Relaxed crystal structures

Ag3GeO4 (P-1), relaxed in r2SCAN:
{"group": "P-1", "cell": {"a": 5.253, "b": 7.713, "c": 7.533, "alpha": 87.77, "beta": 70.22, "gamma": 59.09}, "sites": [["Ag", "1a", 0, 0, 0], ["Ag", "1b", 0, 0, 0.5], ["Ag", "2i", 0.2889, 0.2185, 0.6876], ["Ag", "2i", 0.4687, 0.5803, 0.1869], ["Ge", "2i", 0.2258, 0.2442, 0.1903], ["O", "2i", -0.0919, 0.2549, 1.1456], ["O", "2i", 0.5674, 0.1579, 0.9736], ["O", "2i", 0.1066, 0.491, 0.2725], ["O", "2i", 0.3231, 0.0921, 0.3663]]}

Ag3SbO4 (P41), relaxed in r2SCAN:
{"group": "P4_1", "cell": {"a": 7.15, "c": 8.73}, "sites": [["Ag", "4a", 0.0258, 0.1828, 0.0188], ["Ag", "4a", -0.0183, 0.7404, 0], ["Ag", "4a", 0.5553, 0.8044, -0.0039], ["Sb", "4a", 0.5101, 0.2785, 0.0123], ["O", "4a", 0.1029, 0.2795, 0.7378], ["O", "4a", 0.9305, 0.332, 0.2723], ["O", "4a", 0.2954, 0.4634, 0.992], ["O", "4a", 0.6891, 0.498, 0.0321]]}
